Relaxed structures from a DFT study of the gas-phase addition WOCl4 + HCl → W(OH)Cl5

They can include metastable forms and fragments. Learned potentials proposed many of the starting structures.

A free molecule (5 Cl, 1 H, 1 O and 1 W atoms, singlet), relaxed in ωB97X-D3(BJ):
8
pbc="F F F"
W -0.007 -0.044 -0.284
Cl -1.632 -1.285 -1.264
Cl -1.284 1.815 -0.659
Cl 1.257 -1.943 -0.119
Cl 1.144 0.459 -2.184
Cl 1.607 1.207 0.83
O -0.692 -0.265 1.41
H -0.393 0.056 2.27
